Relaxed structures from a DFT study of the aqueous equilibrium [Fe(C4H4O6)(H2O)4]⁺ ⇌ [Fe(C4H3O6)(H2O)3] + H2O + H⁺; ligand, in any protonation state: L-tartrate

They can include metastable forms and fragments. Learned potentials proposed many of the starting structures.

A dissolved species (4 C, 1 Fe, 12 H and 10 O atoms, charge +1, sextet), relaxed in B3LYP-D4 in a continuum of water:
27
pbc="F F F"
Fe 1.148 -0.382 0.128
O -3.656 -0.357 -0.348
C -2.427 -0.837 -0.435
O -2.149 -1.927 0.039
C -1.417 0.046 -1.191
O -0.147 -0.495 -1.193
C -1.405 1.505 -0.658
O -2.689 2.075 -0.823
C -0.953 1.612 0.807
O 0.104 0.961 1.154
O -1.607 2.325 1.571
H -1.806 0.1 -2.226
H -0.659 2.046 -1.266
O 0.356 -2.063 1.101
O 2.492 -1.752 -0.77
O 2.543 -0.231 1.745
O 2.307 1.105 -0.817
H -3.666 0.592 -0.641
H -2.867 2.599 -0.016
H -0.577 -2.17 0.785
H 0.329 -2.027 2.071
H 2.552 -2.632 -0.361
H 3.406 -1.456 -0.92
H 2.188 0.122 2.578
H 3.027 -1.04 1.979
H 3.222 1.216 -0.506
H 2.351 1.067 -1.787

A dissolved species (4 C, 1 Fe, 14 H and 11 O atoms, charge +1, sextet), relaxed in B3LYP-D4 in a continuum of water:
30
pbc="F F F"
Fe -0.278 1.316 -1.737
O 2.047 -1.745 3.616
C 1.246 -2.47 2.846
O 0.781 -3.545 3.17
C 0.946 -1.83 1.491
O 1.689 -0.652 1.246
C -0.583 -1.599 1.356
O -1.037 -0.659 2.303
C -0.85 -1.138 -0.079
O -0.983 0.128 -0.219
O -0.843 -1.968 -1.005
H 1.25 -2.565 0.732
H -1.092 -2.558 1.527
O -2.327 1.78 -2.063
O -0.172 2.772 -0.191
O -0.472 -0.321 -3.023
O 1.608 0.581 -1.195
O 0.322 2.493 -3.015
H 0.48 3.432 -2.826
H 2.355 1.192 -1.301
H -0.692 2.557 0.602
H -2.923 1.583 -1.32
H -0.685 -1.099 -2.425
H -1.021 0.216 1.874
H -0.414 3.681 -0.437
H -1.201 -0.247 -3.661
H 1.468 0.027 1.905
H -2.52 2.694 -2.332
H 2.201 -2.205 4.464
H 1.701 0.147 -0.307

A dissolved species (4 C, 1 Fe, 12 H and 10 O atoms, charge +1, sextet), relaxed in B3LYP-D4 in a continuum of water:
27
pbc="F F F"
Fe -0.866 0.092 -1.157
O 3.399 -0.451 2.282
C 2.47 0.049 1.488
O 2.638 0.063 0.279
C 1.247 0.635 2.211
O 1.228 0.205 3.557
C -0.111 0.358 1.522
O -0.276 1.05 0.329
C -0.329 -1.151 1.301
O -0.748 -1.467 0.124
O -0.101 -1.95 2.215
H 1.4 1.727 2.209
H -0.872 0.682 2.259
O -2.927 0.394 -0.806
O -1.515 -1.343 -2.588
O -1.036 1.657 -2.551
O 1.074 -0.111 -1.891
H 3.082 -0.396 3.211
H 0.823 -0.686 3.574
H -3.178 1.234 -0.386
H -3.525 0.279 -1.565
H -1.274 -1.169 -3.514
H -1.257 -2.264 -2.413
H -1.911 1.865 -2.918
H -0.408 1.682 -3.293
H 1.699 -0.045 -1.123
H 1.273 -0.94 -2.356

A dissolved species (4 C, 1 Fe, 12 H and 10 O atoms, charge +1, sextet), relaxed in B3LYP-D4 in a continuum of water:
27
pbc="F F F"
Fe 1.163 -0.337 0.158
O -3.637 -0.463 -1.076
C -2.422 -0.706 -0.612
O -2.198 -1.533 0.258
C -1.352 0.167 -1.277
O -0.103 -0.424 -1.191
C -1.315 1.607 -0.666
O -2.505 2.308 -0.904
C -0.978 1.59 0.832
O 0.104 0.987 1.191
O -1.744 2.155 1.617
H -1.647 0.286 -2.334
H -0.474 2.103 -1.182
O 0.302 -1.97 1.15
O 2.495 -1.747 -0.697
O 2.557 -0.182 1.782
O 2.363 1.125 -0.774
H -4.297 -1.008 -0.603
H -2.868 2.547 -0.029
H -0.663 -1.917 0.922
H 0.37 -1.952 2.119
H 3.424 -1.481 -0.804
H 2.509 -2.63 -0.289
H 3.042 -0.992 2.016
H 2.196 0.165 2.615
H 3.286 1.199 -0.476
H 2.389 1.106 -1.746

A dissolved species (4 C, 1 Fe, 12 H and 10 O atoms, charge +1, sextet), relaxed in B3LYP-D4 in a continuum of water:
27
pbc="F F F"
Fe -1.057 -0.434 0.796
O 0.63 0.075 1.538
C 1.492 0.828 0.901
O 2.52 1.251 1.401
C 1.118 1.139 -0.551
O -0.246 0.717 -0.744
C 1.998 0.4 -1.583
O 1.56 0.73 -2.89
C 3.493 0.797 -1.449
O 4.252 -0.049 -0.913
O 3.819 1.929 -1.887
H 1.184 2.223 -0.714
H 1.9 -0.683 -1.407
O -2.025 1.188 1.629
O -1.836 -1.559 2.316
O -2.666 -0.708 -0.462
O -0.263 -2.171 0.019
H -0.791 1.414 -1.148
H 0.688 0.329 -3.034
H -1.642 1.565 2.441
H -2.987 1.133 1.77
H -1.933 -2.521 2.204
H -2.611 -1.24 2.811
H -3.557 -0.719 -0.069
H -2.728 -0.188 -1.283
H 0.542 -2.517 0.443
H -0.854 -2.929 -0.135

A dissolved species (4 C, 1 Fe, 12 H and 10 O atoms, charge +1, sextet), relaxed in B3LYP-D4 in a continuum of water:
27
pbc="F F F"
Fe 0.593 -0.997 0.675
O 0.867 0.7 1.679
C -0.04 1.607 1.486
O -0.029 2.727 1.99
C -1.177 1.162 0.536
O -1.019 -0.183 0.203
C -1.181 2.047 -0.725
O 0.064 1.95 -1.41
C -2.319 1.611 -1.652
O -3.484 1.624 -1.311
O -1.952 1.213 -2.862
H -2.136 1.329 1.059
H -1.38 3.087 -0.428
O 0.159 -2.767 -0.381
O -0.068 -2.033 2.401
O 1.653 -0.211 -0.983
O 2.517 -1.732 1.209
H 0.097 -2.992 2.41
H -0.432 -2.685 -1.149
H 1.713 -0.807 -1.747
H 2.571 -2.564 1.708
H 0.427 2.833 -1.58
H 3.191 -1.784 0.511
H 0.276 -1.695 3.246
H 0.909 -3.314 -0.67
H 1.155 0.59 -1.285
H -0.975 1.286 -2.931

A dissolved species (4 C, 1 Fe, 14 H and 11 O atoms, charge +1, sextet), relaxed in B3LYP-D4 in a continuum of water:
30
pbc="F F F"
Fe -1.42 0.015 0.896
O -0.584 0.843 -0.679
C 0.528 1.499 -0.705
O 0.816 2.414 0.078
C 1.559 1.002 -1.721
O 0.976 0.463 -2.883
C 2.45 -0.045 -1
O 1.754 -1.239 -0.735
C 3.665 -0.386 -1.868
O 4.419 0.454 -2.316
O 3.851 -1.68 -2.088
H 2.188 1.85 -2.019
H 2.85 0.41 -0.077
O -2.388 -0.61 2.681
O -1.021 1.818 1.922
O -2.237 -1.566 -0.241
O 0.108 -0.954 1.348
O -3.295 0.935 0.425
H 0.432 -0.302 -2.631
H 3.129 -2.17 -1.632
H -3.359 -0.555 2.701
H -2.159 -1.498 3.005
H -0.685 1.703 2.826
H -0.299 2.261 1.396
H -3.2 -1.696 -0.249
H -1.846 -2.436 -0.055
H 0.121 -1.548 2.115
H 1.21 -1.171 0.097
H -4.11 0.415 0.523
H -3.457 1.775 0.885

A dissolved species (4 C, 1 Fe, 14 H and 11 O atoms, charge +1, sextet), relaxed in B3LYP-D4 in a continuum of water:
30
pbc="F F F"
Fe 0.772 -0.71 1.128
O 0.258 0.931 0.305
C 0.637 1.523 -0.793
O 1.798 1.506 -1.202
C -0.496 2.227 -1.557
O -1.171 3.152 -0.737
C -1.465 1.163 -2.14
O -0.717 0.316 -2.985
C -2.208 0.416 -1.014
O -2.913 1.117 -0.253
O -2.052 -0.841 -0.919
H -0.038 2.771 -2.395
H -2.233 1.716 -2.711
O 0.91 0.187 2.983
O 0.441 -1.726 -0.653
O 2.725 -0.297 0.571
O 1.506 -2.435 2.011
O -1.167 -1.287 1.6
H -1.908 2.669 -0.298
H -1.148 -0.554 -3.006
H 1.053 1.149 3.002
H 1.514 -0.205 3.638
H 0.484 -2.695 -0.59
H -0.473 -1.491 -0.987
H 2.667 0.377 -0.161
H 3.272 -1.034 0.25
H 2.378 -2.775 1.742
H 0.908 -3.201 2.054
H -1.583 -0.782 2.32
H -1.75 -1.187 0.797

A dissolved species (4 C, 1 Fe, 10 H and 9 O atoms, charge +1, sextet), relaxed in B3LYP-D4 in a continuum of water:
24
pbc="F F F"
Fe 0.534 0.498 0.832
O 0.97 1.154 -0.967
C 0.157 0.878 -1.948
O 0.38 1.128 -3.124
C -1.117 0.144 -1.508
O -1.354 0.574 -0.161
C -0.957 -1.395 -1.55
O -0.985 -1.827 -2.884
C 0.287 -1.936 -0.819
O 0.628 -1.357 0.294
O 0.871 -2.908 -1.284
H -1.96 0.429 -2.151
H -1.819 -1.802 -0.984
O 0.332 2.456 1.522
O -0.504 -0.038 2.555
O 2.433 0.482 1.598
H -2.101 0.1 0.246
H -0.387 -2.594 -2.952
H 0.299 3.141 0.831
H -0.383 2.664 2.149
H -0.346 0.46 3.376
H -0.471 -0.982 2.791
H 2.834 -0.375 1.826
H 2.658 1.106 2.311

A dissolved species with 12 outer waters (4 C, 1 Fe, 36 H and 22 O atoms, charge +1, sextet), relaxed in B3LYP-D4 in a continuum of water:
63
pbc="F F F"
Fe -0.697 0.069 -0.37
O 3.936 0.638 2.879
C 2.801 0.502 2.244
O 2.803 0.111 1.08
C 1.505 0.858 2.997
O 1.538 0.375 4.328
C 0.215 0.383 2.297
O -0.088 1.085 1.131
C 0.242 -1.125 2.012
O -0.265 -1.472 0.891
O 0.718 -1.919 2.845
H 1.473 1.959 3.05
H -0.583 0.534 3.05
O -2.692 0.074 0.154
O -1.105 -1.481 -1.755
O -1.065 1.518 -1.742
O 1.279 0.058 -1.121
H 3.88 0.993 3.831
H 1.433 -0.595 4.286
H -3.086 0.953 0.404
H -3.283 -0.343 -0.538
H -0.661 -1.303 -2.631
H -0.743 -2.358 -1.461
H -1.898 2.059 -1.841
H -0.316 1.923 -2.25
H 1.846 0.153 -0.318
H 1.562 -0.805 -1.544
O 3.82 1.557 5.316
H 2.936 1.161 5.456
H 4.415 1.088 5.923
O -4.645 0.923 -3.43
H -4.237 0.925 -4.309
H -4.212 1.664 -2.944
O 0.135 -3.809 -1.083
H 0.364 -4.036 -0.143
H -0.098 -4.645 -1.514
O 1.272 2.249 -2.824
H 1.427 2.035 -3.757
H 1.543 1.448 -2.323
O -3.93 -1.188 -1.825
H -3.022 -1.46 -2.064
H -4.174 -0.482 -2.473
O -1.263 3.443 1.662
H -0.874 4.13 1.1
H -0.763 2.613 1.443
O -3.356 2.846 -1.919
H -3.593 2.856 -0.957
H -3.327 3.773 -2.203
O 4.133 -2.039 -0.23
H 5.03 -1.811 -0.52
H 3.819 -1.255 0.265
O -3.609 2.537 0.743
H -2.802 2.965 1.144
H -4.348 2.696 1.349
O 0.31 -1.111 -4.017
H 0.48 -0.165 -4.15
H 1.132 -1.455 -3.615
O 0.91 -4.358 1.484
H 0.367 -5.02 1.938
H 0.82 -3.537 2.024
O 2.15 -2.234 -2.139
H 2.933 -2.259 -1.539
H 1.51 -2.89 -1.774

A dissolved species with 12 outer waters (4 C, 1 Fe, 36 H and 22 O atoms, charge +1, sextet), relaxed in B3LYP-D4 in a continuum of water:
63
pbc="F F F"
Fe 0.164 -0.217 -0.504
O -4.568 0.844 -1.818
C -3.42 0.373 -1.395
O -3.402 -0.496 -0.529
C -2.127 0.947 -2.011
O -1.081 0.041 -1.912
C -1.713 2.313 -1.371
O -2.625 3.349 -1.651
C -1.485 2.19 0.138
O -0.662 1.305 0.547
O -2.112 2.958 0.89
H -2.337 1.158 -3.074
H -0.74 2.549 -1.832
O -1.127 -1.579 0.394
O 1.129 -1.79 -1.395
O 1.431 -0.422 1.21
O 1.581 1.083 -1.309
H -4.516 1.546 -2.552
H -2.986 3.652 -0.795
H -2.025 -1.259 0.122
H -1.111 -1.638 1.391
H 1.061 -2.693 -0.966
H 2.077 -1.667 -1.671
H 1.09 0.057 2.011
H 1.528 -1.363 1.509
H 2.462 0.998 -0.863
H 1.764 0.912 -2.28
O 3.827 0.388 0.018
H 3.198 0.078 0.701
H 4.511 0.941 0.468
O -4.449 2.74 -3.599
H -5.26 3.272 -3.6
H -3.809 3.23 -3.034
O 2.213 0.414 -3.811
H 2.815 -0.276 -3.468
H 1.397 -0.069 -4.093
O -1.317 2.698 3.51
H -1.617 2.821 2.575
H -0.908 3.542 3.757
O -3.004 -2.469 4.685
H -2.793 -3.232 5.246
H -3.795 -2.741 4.193
O 5.794 1.927 1.151
H 6.281 1.473 1.857
H 5.469 2.742 1.566
O 1.36 -2.953 2.215
H 1.974 -3.25 2.903
H 0.519 -2.702 2.675
O 1.052 -4.157 -0.201
H 1.129 -3.849 0.735
H 0.187 -4.591 -0.26
O 0.396 0.605 3.493
H 0.973 0.675 4.268
H -0.194 1.406 3.511
O 3.681 -1.312 -2.106
H 3.932 -0.745 -1.337
H 4.309 -2.05 -2.121
O -0.221 -0.751 -4.359
H -0.203 -1.719 -4.399
H -0.573 -0.538 -3.458
O -0.91 -1.773 3.046
H -0.549 -0.909 3.353
H -1.662 -2.015 3.637

A dissolved species (4 C, 1 Fe, 9 H and 9 O atoms, sextet), relaxed in B3LYP-D4 in a continuum of water:
23
pbc="F F F"
Fe -0.526 0.819 0.236
O -0.27 -0.561 1.699
C 0.853 -1.196 1.561
O 1.23 -2.118 2.284
C 1.685 -0.709 0.352
O 1.337 0.619 0.075
C 1.398 -1.572 -0.906
O 1.968 -2.854 -0.773
C -0.094 -1.681 -1.28
O -0.853 -0.654 -1.105
O -0.486 -2.747 -1.77
H 2.758 -0.803 0.584
H 1.868 -1.023 -1.745
O -0.641 2.398 -1.169
O -2.651 0.826 0.46
O -0.626 2.368 1.703
H -0.249 2.119 2.564
H -1.529 2.623 -1.496
H -3.175 0.467 -0.276
H 1.355 -3.475 -1.209
H -3.074 1.662 0.715
H -0.194 3.202 1.455
H -0.083 2.289 -1.958

A dissolved species (4 C, 1 Fe, 13 H and 11 O atoms, sextet), relaxed in B3LYP-D4 in a continuum of water:
29
pbc="F F F"
Fe 0.836 0.229 -1.641
O -0.662 -0.102 -0.267
C -1.351 0.731 0.409
O -1.625 1.895 0.05
C -1.885 0.235 1.757
O -2.268 1.329 2.566
C -0.902 -0.688 2.522
O -1.218 -2.048 2.295
C 0.569 -0.421 2.158
O 1.261 -1.421 1.823
O 0.968 0.774 2.19
H -2.765 -0.392 1.519
H -1.028 -0.446 3.593
O -0.369 -1.056 -2.828
O -0.246 1.951 -2.205
O 2.055 0.464 -3.015
O 1.803 1.398 -0.216
O 1.817 -1.431 -0.787
H -2.387 2.091 1.972
H -0.377 -2.463 2.02
H -0.98 -1.637 -2.345
H 0.089 -1.614 -3.478
H -0.777 1.845 -3.012
H -0.89 2.105 -1.453
H 2.765 -0.189 -3.12
H 2.768 1.439 -0.307
H 1.6 1.188 0.747
H 1.667 -1.478 0.2
H 1.531 -2.286 -1.149

A dissolved species (4 C, 1 Fe, 11 H and 10 O atoms, sextet), relaxed in B3LYP-D4 in a continuum of water:
26
pbc="F F F"
Fe -0.044 1.162 1.046
O 1.839 0.411 1.034
C 2.169 -0.325 0.027
O 3.275 -0.851 -0.123
C 1.055 -0.519 -1.02
O -0.041 0.304 -0.724
C 0.635 -2 -1.065
O 0.309 -2.419 0.263
C -0.6 -2.225 -1.963
O -0.736 -3.239 -2.629
O -1.524 -1.287 -1.917
H 1.48 -0.272 -2.01
H 1.46 -2.608 -1.462
O -0.032 2.069 2.685
O -0.738 -0.629 1.984
O -2.11 1.6 0.613
O 0.567 2.987 0.05
H 0.217 -3.384 0.298
H -1.13 -0.491 -1.385
H 0.334 2.965 2.735
H -0.486 -1.39 1.401
H -1.703 -0.669 2.087
H -2.35 1.53 -0.326
H -2.426 2.471 0.905
H 0.197 3.814 0.401
H 0.384 2.994 -0.904

A dissolved species (4 C, 1 Fe, 9 H and 9 O atoms, sextet), relaxed in B3LYP-D4 in a continuum of water:
23
pbc="F F F"
Fe 0.827 0.389 0.842
O 0.844 -1.195 -0.48
C 0.027 -1.16 -1.473
O -0.162 -2.08 -2.273
C -0.783 0.14 -1.588
O 0.03 1.162 -1
C -2.137 0.053 -0.845
O -3.037 -0.726 -1.592
C -2.039 -0.462 0.605
O -1.051 -0.054 1.323
O -2.937 -1.201 1.018
H -0.977 0.374 -2.644
H -2.505 1.095 -0.758
O 1.577 -0.915 2.313
O 0.975 1.979 1.768
O 2.802 0.698 0.028
H -0.436 2.016 -0.968
H -3.557 -1.242 -0.948
H 2.328 -0.585 2.835
H 1.837 -1.795 1.991
H 1.716 2.587 1.614
H 3.174 -0.08 -0.419
H 3.483 1.001 0.652

A dissolved species (4 C, 1 Fe, 11 H and 10 O atoms, sextet), relaxed in B3LYP-D4 in a continuum of water:
26
pbc="F F F"
Fe -0.439 0.688 1.252
O 0.34 -1.25 1.254
C 1.05 -1.533 0.223
O 1.613 -2.618 0.021
C 1.175 -0.386 -0.81
O 0.601 0.786 -0.323
C 0.521 -0.827 -2.137
O -0.8 -1.258 -1.876
C 0.534 0.333 -3.129
O -0.464 0.872 -3.562
O 1.772 0.68 -3.473
H 2.252 -0.244 -1.012
H 1.123 -1.644 -2.567
O -2.136 0.011 0.103
O -1.051 2.447 1.483
O 1.19 1.054 2.668
O -1.595 -0.1 2.928
H -1.216 -1.592 -2.686
H 1.748 1.428 -4.1
H -1.786 -0.482 -0.68
H -2.706 -0.609 0.585
H -1.293 2.752 2.369
H 1.543 0.242 3.07
H 0.962 1.637 3.411
H -1.719 0.519 3.666
H -1.219 -0.905 3.322

A dissolved species (4 C, 1 Fe, 11 H and 10 O atoms, sextet), relaxed in B3LYP-D4 in a continuum of water:
26
pbc="F F F"
Fe -0.355 0.562 1.399
O 0.56 -1.311 1.311
C 1.277 -1.505 0.264
O 1.92 -2.535 0.02
C 1.297 -0.318 -0.73
O 0.645 0.788 -0.194
C 0.651 -0.765 -2.06
O -0.643 -1.273 -1.791
C 0.659 0.417 -3.026
O 1.692 0.878 -3.474
O -0.547 0.887 -3.32
H 2.356 -0.088 -0.95
H 1.289 -1.543 -2.511
O -2.02 -0.337 0.336
O -1.199 2.216 1.681
O 1.297 1.087 2.729
O -1.286 -0.261 3.188
H -1.021 -1.685 -2.583
H -0.465 1.637 -3.941
H -2.691 0.323 0.101
H -1.655 -0.674 -0.521
H -1.087 2.885 0.989
H 1.815 0.314 3.008
H 1.02 1.525 3.551
H -2.212 0.008 3.31
H -1.295 -1.232 3.213

A dissolved species (4 C, 1 Fe, 13 H and 11 O atoms, sextet), relaxed in B3LYP-D4 in a continuum of water:
29
pbc="F F F"
Fe -0.031 -1.042 1.404
O 1.152 -0.346 0.007
C 1.151 -0.464 -1.276
O 0.737 -1.462 -1.885
C 1.647 0.78 -2.029
O 2.653 1.464 -1.317
C 0.451 1.737 -2.325
O -0.422 1.182 -3.28
C -0.302 2.073 -1.023
O 0.365 2.556 -0.068
O -1.525 1.773 -0.987
H 2.066 0.462 -2.994
H 0.902 2.666 -2.715
O -0.144 -2.867 0.289
O -0.175 0.975 2.069
O 1.269 -1.621 2.584
O -1.555 -1.656 2.775
O -1.741 -0.626 0.181
H -1.78 0.286 -0.209
H 0.519 -3.513 0.581
H -2.391 -1.16 2.79
H -1.032 1.211 2.459
H 1.061 -1.897 3.49
H -1.289 1.11 -2.833
H 2.212 1.933 -0.58
H -1.284 -1.753 3.704
H 0.137 -2.581 -0.622
H -0.015 1.635 1.334
H -2.636 -0.852 0.477

A dissolved species (4 C, 1 Fe, 11 H and 10 O atoms, sextet), relaxed in B3LYP-D4 in a continuum of water:
26
pbc="F F F"
Fe 0.024 1.186 -0.623
O -0.19 -0.533 -1.617
C -0.71 -1.496 -0.922
O -0.879 -2.641 -1.343
C -1.12 -1.103 0.512
O -0.822 0.243 0.736
C -0.495 -2.019 1.602
O -1.356 -3.107 1.875
C 0.923 -2.55 1.283
O 1.818 -1.729 0.93
O 1.093 -3.783 1.429
H -2.213 -1.262 0.586
H -0.398 -1.38 2.499
O 0.943 2.171 -2.277
O -1.723 2.077 -1.454
O 1.961 0.617 -0.103
O 0.222 2.932 0.574
H -0.774 -3.894 1.847
H 0.615 3.05 -2.532
H 1.912 2.236 -2.258
H -1.82 2.007 -2.419
H -2.55 1.728 -1.08
H 1.889 -0.283 0.367
H 2.405 1.224 0.511
H 0.294 2.776 1.531
H 0.951 3.533 0.346

A dissolved species (4 C, 1 Fe, 11 H and 10 O atoms, sextet), relaxed in B3LYP-D4 in a continuum of water:
26
pbc="F F F"
Fe 0.581 0.768 -0.954
O -1.677 -2.76 1.802
C -0.826 -2.046 1.08
O 0.375 -2.272 1.068
C -1.505 -0.921 0.292
O -0.763 -0.556 -0.813
C -1.79 0.315 1.21
O -2.737 0.025 2.207
C -0.502 0.876 1.829
O 0.448 1.193 1.031
O -0.448 0.993 3.062
H -2.497 -1.304 -0.012
H -2.187 1.082 0.523
O -0.31 2.247 -1.719
O 2.107 -0.672 -0.268
O 2.362 2.052 -0.95
O 1.147 0.068 -2.938
H -1.194 -3.434 2.321
H -2.295 0.203 3.06
H -1.255 2.096 -1.877
H 1.553 -1.336 0.216
H 2.593 -1.172 -0.941
H 3.203 1.582 -0.828
H 2.474 2.592 -1.75
H 1.99 -0.401 -3.05
H 1.154 0.78 -3.6

A dissolved species (4 C, 1 Fe, 11 H and 10 O atoms, sextet), relaxed in B3LYP-D4 in a continuum of water:
26
pbc="F F F"
Fe 0.002 1.163 -0.646
O -0.238 -0.556 -1.624
C -0.713 -1.527 -0.905
O -0.874 -2.676 -1.314
C -1.078 -1.132 0.541
O -0.803 0.221 0.743
C -0.392 -2.027 1.613
O -1.232 -3.113 1.951
C 1.009 -2.56 1.228
O 1.881 -1.74 0.819
O 1.19 -3.79 1.379
H -2.163 -1.316 0.656
H -0.25 -1.372 2.492
O 0.959 2.092 -2.315
O -1.741 2.003 -1.56
O 1.946 0.651 -0.098
O 0.102 2.973 0.446
H -0.65 -3.9 1.903
H 0.545 2.881 -2.703
H 1.907 2.288 -2.234
H -2.39 1.339 -1.848
H -2.233 2.623 -0.995
H 1.901 -0.271 0.334
H 2.35 1.249 0.551
H 0.179 2.887 1.411
H 0.784 3.611 0.175

A dissolved species (4 C, 1 Fe, 9 H and 9 O atoms, sextet), relaxed in B3LYP-D4 in a continuum of water:
23
pbc="F F F"
Fe 0.914 0.33 0.064
O -2.774 1.656 0.809
C -1.69 1.09 0.669
O -0.617 1.653 0.205
C -1.497 -0.407 1.004
O -0.144 -0.634 1.285
C -1.915 -1.302 -0.195
O -3.315 -1.311 -0.348
C -1.228 -0.941 -1.528
O 0.002 -0.558 -1.504
O -1.885 -1.074 -2.567
H -2.137 -0.677 1.86
H -1.544 -2.314 0.058
O 2.527 -1.029 0.148
O 1.935 1.454 -1.434
O 2.055 1.559 1.395
H -3.487 -1.343 -1.308
H 3.429 -0.666 0.123
H 2.513 -1.674 0.875
H 2.823 1.793 -1.23
H 1.986 1.064 -2.322
H 2.525 1.088 2.104
H 1.524 2.242 1.838

A dissolved species (4 C, 1 Fe, 11 H and 10 O atoms, sextet), relaxed in B3LYP-D4 in a continuum of water:
26
pbc="F F F"
Fe 1.045 0.062 -0.753
O -0.224 -1.47 -0.841
C -1.437 -1.191 -0.472
O -2.344 -2.021 -0.394
C -1.676 0.293 -0.129
O -0.488 1.008 -0.282
C -2.301 0.507 1.279
O -3.712 0.507 1.19
C -1.851 -0.506 2.359
O -0.614 -0.707 2.529
O -2.767 -1.046 3.022
H -2.433 0.666 -0.845
H -1.943 1.499 1.608
O 1.564 -0.395 1.212
O 0.955 0.351 -2.867
O 2.278 1.783 -0.74
O 2.718 -1.185 -1.228
H -4.004 -0.103 1.898
H 2.123 0.27 1.644
H 0.698 -0.445 1.745
H 1.715 0.811 -3.261
H 0.834 -0.459 -3.392
H 3.233 1.637 -0.633
H 2.036 2.476 -0.102
H 3.361 -1.353 -0.519
H 3.233 -0.991 -2.028

A dissolved species (4 C, 1 Fe, 11 H and 10 O atoms, sextet), relaxed in B3LYP-D4 in a continuum of water:
26
pbc="F F F"
Fe 1.281 0.859 0.36
O 1.92 -0.964 -0.255
C 1.09 -1.676 -0.94
O 1.334 -2.801 -1.386
C -0.282 -1.014 -1.176
O -0.265 0.312 -0.722
C -1.383 -1.826 -0.469
O -1.004 -2.001 0.899
C -2.749 -1.11 -0.506
O -2.718 0.2 -0.37
O -3.798 -1.729 -0.597
H -0.491 -1.058 -2.261
H -1.497 -2.803 -0.959
O 0.085 2.597 0.815
O 0.408 -0.05 2.104
O 2.775 1.436 1.339
O 2.126 1.865 -1.338
H 2.838 1.155 2.264
H 2.619 2.68 -1.147
H 0.556 3.448 0.811
H -0.221 -0.752 1.797
H -1.589 -2.642 1.333
H 1.491 2.092 -2.038
H -1.727 0.493 -0.432
H -0.687 2.717 0.237
H -0.112 0.571 2.639

A dissolved species (4 C, 1 Fe, 9 H and 9 O atoms, sextet), relaxed in B3LYP-D4 in a continuum of water:
23
pbc="F F F"
Fe 0.108 -0.024 -1.603
O 1.89 0.383 -0.81
C 2.142 0.722 0.414
O 3.194 1.254 0.771
C 1.036 0.414 1.445
O 0.763 -0.99 1.488
C -0.259 1.16 1.078
O -0.766 0.845 -0.183
C -1.337 0.849 2.132
O -1.206 1.067 3.32
O -2.442 0.322 1.627
H 1.373 0.763 2.43
H -0.045 2.242 1.164
O 0.385 0.66 -3.303
O 0.462 -1.994 -1.009
O -1.817 -0.716 -2.274
H 1.193 1.177 -3.443
H -2.335 -1.232 -1.633
H 0.597 -1.891 -0.032
H -1.828 -1.229 -3.099
H -2.292 0.261 0.65
H 1.46 -1.431 1.999
H -0.278 -2.613 -1.128

A dissolved species with 12 outer waters (4 C, 1 Fe, 33 H and 21 O atoms, sextet), relaxed in B3LYP-D4 in a continuum of water:
59
pbc="F F F"
Fe 0.177 0.848 -0.325
O 1.021 -0.231 1.197
C 2.196 -0.673 0.904
O 2.83 -1.463 1.615
C 2.739 -0.158 -0.445
O 2.059 1.02 -0.785
C 2.546 -1.206 -1.57
O 3.389 -2.307 -1.328
C 1.075 -1.627 -1.797
O 0.133 -0.85 -1.42
O 0.842 -2.702 -2.388
H 3.822 0.02 -0.346
H 2.834 -0.686 -2.504
O -0.437 1.977 -1.913
O -1.717 0.342 0.326
O 0.068 2.539 0.957
H 0.204 2.24 1.909
H -1.13 2.698 -1.849
H -2.27 -0.325 -0.206
H 3.425 -2.874 -2.129
H -2.283 1.115 0.562
H 0.85 3.113 0.744
H 0.3 2.262 -2.511
O 2.484 3.517 0.23
H 2.538 2.624 -0.188
H 2.537 4.145 -0.506
O -2.687 2.834 0.884
H -3.197 3.167 1.638
H -1.742 3 1.092
O 0.497 1.485 3.34
H -0.35 1.246 3.789
H 0.755 0.673 2.858
O 0.843 -2.577 3.283
H 1.047 -2.373 4.209
H 1.584 -2.18 2.768
O -3.161 -1.451 -0.879
H -2.687 -1.985 -1.563
H -3.316 -2.075 -0.129
O -1.878 -3.048 -2.741
H -0.901 -2.928 -2.646
H -2.075 -2.79 -3.654
O -2.403 3.736 -1.69
H -2.127 4.666 -1.698
H -2.657 3.55 -0.756
O 1.908 2.236 -3.215
H 2.368 3.089 -3.192
H 2.19 1.766 -2.392
O -3.377 -3.068 1.356
H -2.747 -2.528 1.896
H -4.223 -3.015 1.825
O -1.854 0.576 4.48
H -2.639 1.099 4.26
H -1.864 -0.184 3.845
O 3.004 -3.848 -3.646
H 3.07 -4.801 -3.481
H 2.11 -3.592 -3.323
O -1.582 -1.414 2.605
H -0.696 -1.807 2.804
H -1.448 -0.815 1.842

A dissolved species with 12 outer waters (4 C, 1 Fe, 37 H and 23 O atoms, sextet), relaxed in B3LYP-D4 in a continuum of water:
65
pbc="F F F"
Fe 0.861 -0.471 0.799
O 1.733 0.121 -0.917
C 1.251 0.131 -2.1
O 0.454 -0.722 -2.539
C 1.701 1.313 -2.974
O 3.048 1.656 -2.701
C 0.801 2.568 -2.764
O -0.497 2.388 -3.283
C 0.739 2.961 -1.275
O 1.827 3.139 -0.672
O -0.417 3.028 -0.766
H 1.633 1.019 -4.03
H 1.311 3.385 -3.304
O 0.169 -2.164 -0.288
O 1.385 1.457 1.54
O 2.388 -1.305 1.493
O -0.274 -0.903 2.449
O -0.907 0.43 0.122
H -0.883 1.332 -0.255
H 0.858 -2.895 -0.356
H -0.98 -0.223 2.66
H 0.617 1.981 1.883
H 2.487 -1.382 2.454
H -1.105 2.537 -2.531
H 3.049 2.157 -1.858
H 0.217 -1.06 3.304
H 0.111 -1.795 -1.211
H 1.722 2.024 0.805
H -1.771 -0.008 -0.123
O -0.744 3.102 1.943
H -0.591 3.966 2.354
H -0.664 3.236 0.964
O 4.128 -2.371 -0.293
H 4.264 -1.726 -1.025
H 3.588 -1.898 0.388
O -1.13 0.565 5.681
H -1.813 0.177 6.248
H -1.57 0.721 4.811
O -3.215 -0.727 -0.425
H -3.013 -1.672 -0.22
H -3.429 -0.677 -1.392
O 4.605 -0.659 -2.453
H 5.539 -0.421 -2.548
H 4.115 0.192 -2.523
O -2.048 0.966 3.116
H -1.677 1.781 2.709
H -2.916 0.807 2.666
O 0.882 -1.089 4.841
H 0.175 -0.543 5.271
H 0.82 -1.962 5.258
O 2.015 -4.037 -0.572
H 1.951 -4.433 -1.455
H 2.849 -3.495 -0.582
O -3.741 -0.465 -3.085
H -2.903 -0.32 -3.598
H -4.155 -1.242 -3.49
O -1.4 -0.001 -4.433
H -1.198 0.937 -4.233
H -0.729 -0.446 -3.869
O -2.324 -3.221 0.265
H -2.42 -3.353 1.221
H -1.396 -2.913 0.14
O -4.352 0.532 1.717
H -4.035 0.054 0.912
H -4.996 -0.063 2.13
